Relaxed structures: Pnma CaZrO3(001) on P42/mnm MnF2(100)

1 cell of CaZrO3(001) on 3 of MnF2(100), with [100] along [01-1]; the film is strained by +3.6% and −0.1% in the plane and −1.2% along its normal. The learned potential PET-MAD placed the film on the substrate, for up to three pairs of terminations. DFT then relaxed up to 6 Å on each side of the interface, with the rest of the substrate held and the rest of the film rigid, and the same atoms of each slab alone.

The interface (14 Ca, 48 F, 24 Mn, 42 O and 14 Zr atoms), relaxed in r2SCAN+rVV10:
142
Lattice="3.2897 4.8354 0 -6.5793 4.8354 0 0 0 51.2" pbc="T T F"
F 0 1.47 6.57
F -3.29 6.305 6.57
F 0 6.305 6.57
Mn -1.645 2.418 7.518
Mn 1.645 2.418 7.518
Mn -1.645 7.253 7.518
F -3.29 3.366 8.466
F 0 3.366 8.466
F -3.29 8.201 8.466
F -4.935 5.784 8.988
F -1.645 5.784 8.988
F 1.645 5.784 8.988
Mn 0 0 9.936
Mn -3.29 4.835 9.936
Mn 0 4.835 9.936
F -4.935 3.887 10.884
F -1.645 3.887 10.884
F 1.645 3.887 10.884
F 0 1.47 11.406
F -3.29 6.305 11.406
F 0 6.305 11.406
Mn -1.645 2.418 12.354
Mn 1.645 2.418 12.354
Mn -1.645 7.253 12.354
F -3.29 3.366 13.302
F 0 3.366 13.302
F -3.29 8.201 13.302
F -4.935 5.784 13.823
F -1.645 5.784 13.823
F 1.645 5.784 13.823
Mn 0 0 14.771
Mn -3.29 4.835 14.771
Mn 0 4.835 14.771
F -4.935 3.887 15.719
F -1.645 3.887 15.719
F 1.645 3.887 15.719
F 0 1.47 16.241
F -3.29 6.305 16.241
F 0 6.305 16.241
Mn -1.645 2.418 17.189
Mn 1.645 2.418 17.189
Mn -1.645 7.253 17.189
F -3.29 3.366 18.137
F 0 3.366 18.137
F -3.29 8.201 18.137
F -4.935 5.784 18.659
F -1.645 5.784 18.659
F 1.645 5.784 18.659
Mn 0 0 19.607
Mn -3.29 4.835 19.607
Mn 0 4.835 19.607
F -1.657 3.834 20.484
F 1.624 3.839 20.511
F -4.917 3.9 20.616
F -0.027 1.436 21.071
F -3.23 6.299 21.088
F -0.087 6.23 21.19
Mn -1.689 2.412 21.952
Mn -4.931 7.147 21.989
Mn -1.693 7.317 22.192
F -0.019 3.351 22.849
F -3.43 8.312 22.844
F -3.228 3.34 23.055
F -1.802 5.668 23.54
F 1.683 5.843 23.487
F -4.897 5.766 23.565
Mn 0.036 4.883 24.128
Mn 3.242 4.779 24.489
Mn -3.439 4.692 24.68
F -1.821 8.218 24.903
F 1.421 3.723 25.369
F -0.872 5.002 25.917
O 0.035 0.748 26.266
O -2.804 2.522 26.444
O -3.478 5.468 26.573
Ca -1.848 7.274 26.918
Ca 1.249 5.182 27.224
Zr -5.222 6.516 27.372
Zr -1.947 3.927 27.47
O -0.092 3.142 27.911
O -3.781 7.892 28.221
O -1.319 5.773 28.511
O -5.409 5.485 29.044
O -2.834 3.464 29.184
O 1.575 5.55 29.492
Zr -3.492 8.945 30.009
Ca -3.302 5.6 30.052
Zr -0.232 6.524 30.085
Ca -0.397 2.63 30.217
O -2.011 7.569 30.644
O 1.757 2.927 31.116
O -0.776 4.827 31.197
O 0.076 0.514 31.745
O -2.459 2.398 31.75
O -3.627 5.119 32.255
Ca 1.253 5.064 32.739
Zr -1.846 4.109 32.827
Zr -5.136 6.527 32.826
Ca -1.654 7.988 32.912
O -0.065 3.097 33.397
O -1.235 5.822 33.903
O -3.77 7.707 33.904
O -2.877 3.403 34.503
O -5.414 5.288 34.499
O 1.579 5.515 35.007
Ca -3.299 5.571 35.493
Zr -0.201 6.528 35.578
Zr -3.492 8.945 35.577
Ca -0.392 2.647 35.664
O -1.981 7.539 36.149
O 1.723 2.93 36.657
O -0.812 4.816 36.656
O 0.076 0.514 37.249
O -2.459 2.398 37.253
O -3.627 5.119 37.758
Ca 1.253 5.064 38.242
Zr -1.846 4.109 38.33
Zr -5.136 6.527 38.329
Ca -1.654 7.988 38.415
O -0.065 3.097 38.9
O -1.235 5.822 39.406
O -3.77 7.707 39.407
O -2.917 3.395 39.98
O -5.405 5.245 39.974
O 1.585 5.517 40.529
Ca -3.298 5.591 40.965
Ca -0.408 2.629 41.144
Zr -0.184 6.557 41.102
Zr -3.466 8.978 41.11
O -2.006 7.498 41.684
O 1.736 2.763 42.006
O -0.978 4.769 42.002
O 0.192 0.472 42.743
O -2.517 2.471 42.748
Zr -1.62 4.301 43.801
O -3.615 5.094 43.761
Zr -5.009 6.794 43.797
Ca -1.664 7.894 43.908
Ca 1.62 5.57 44.106
O -0.296 2.727 44.365
O -0.723 5.798 44.64
O -3.866 8.114 44.628

The strained slab of Pnma CaZrO3(001) alone (14 Ca, 42 O and 14 Zr atoms), relaxed in r2SCAN+rVV10:
70
Lattice="3.2897 4.8354 0 -6.5793 4.8354 0 0 0 32" pbc="T T F"
O -2.975 2.43 6.936
O -6.408 4.943 6.949
O -3.394 5.497 7.206
Ca -2.028 7.479 7.472
Ca 1.251 5.161 7.671
O -0.083 3.12 7.811
Zr -2.071 3.922 7.777
Zr -5.263 6.261 7.777
O -1.176 5.736 8.828
O -3.895 7.735 8.837
O -2.721 3.447 9.572
O -5.425 5.439 9.562
O 1.6 5.555 9.89
Ca -3.288 5.593 10.432
Zr -0.222 6.5 10.478
Zr -3.517 8.912 10.467
Ca -0.4 2.625 10.614
O -1.986 7.54 11.041
O 1.71 2.967 11.594
O -0.779 4.82 11.591
O 0.072 0.511 12.167
O -2.463 2.395 12.171
O -3.632 5.115 12.676
Zr -1.851 4.106 13.248
Ca 1.248 5.06 13.16
Zr -5.141 6.523 13.247
Ca -1.659 7.985 13.333
O -0.069 3.094 13.818
O -1.24 5.818 14.324
O -3.775 7.703 14.325
O -2.882 3.4 14.924
O -5.419 5.284 14.92
O 1.575 5.511 15.428
Ca -3.304 5.567 15.914
Zr -0.206 6.524 16
Zr -3.497 8.942 15.999
Ca -0.396 2.643 16.086
O -1.986 7.535 16.57
O 1.718 2.927 17.079
O -0.817 4.813 17.077
O 0.072 0.511 17.67
O -2.463 2.395 17.674
O -3.632 5.115 18.18
Ca 1.248 5.06 18.664
Zr -1.851 4.106 18.751
Zr -5.141 6.523 18.751
Ca -1.659 7.985 18.837
O -0.069 3.094 19.322
O -1.24 5.818 19.828
O -3.775 7.703 19.828
O -2.922 3.391 20.401
O -5.409 5.241 20.395
O 1.58 5.513 20.95
Ca -3.303 5.587 21.386
Zr -0.188 6.554 21.523
Zr -3.471 8.975 21.531
Ca -0.413 2.626 21.565
O -2.01 7.495 22.106
O 1.732 2.759 22.428
O -0.983 4.766 22.424
O 0.187 0.468 23.165
O -2.522 2.467 23.169
Zr -1.625 4.297 24.222
O -3.62 5.09 24.182
Zr -5.014 6.79 24.218
Ca -1.669 7.891 24.329
Ca 1.615 5.566 24.527
O -0.301 2.724 24.786
O -3.871 8.111 25.049
O -0.727 5.794 25.061
